Relaxed structures: Ni13In9 with Zn on 1 of 13 Ni sites

The cell and atoms relaxed within their starting symmetry. The learned potential PET-MAD chose the sites of any additives.

The crystal (In9Ni12Zn), relaxed in r2SCAN:
{"group": "P-1", "cell": {"a": 6.628, "b": 6.737, "c": 8.518, "alpha": 108.79, "beta": 107.27, "gamma": 102.07}, "sites": [["In", "1e", 0.5, 0.5, 0], ["In", "2i", 0.1675, 0.449, 0.1873], ["In", "2i", 0.1781, 0.4646, 0.6263], ["In", "2i", 0.2705, 0.9802, 0.8194], ["In", "2i", 0.3053, 0.0445, 0.3306], ["Ni", "1a", 0, 0, 0], ["Ni", "1h", 0.5, 0.5, 0.5], ["Ni", "2i", 0.0641, 0.2794, 0.8333], ["Ni", "2i", 0.2561, 0.7688, 0.494], ["Ni", "2i", 0.2577, 0.7558, 0.0197], ["Ni", "2i", 0.4399, 0.2285, 0.6727], ["Ni", "2i", 0.4441, 0.233, 0.1567], ["Zn", "1b", 0, 0, 0.5]]}
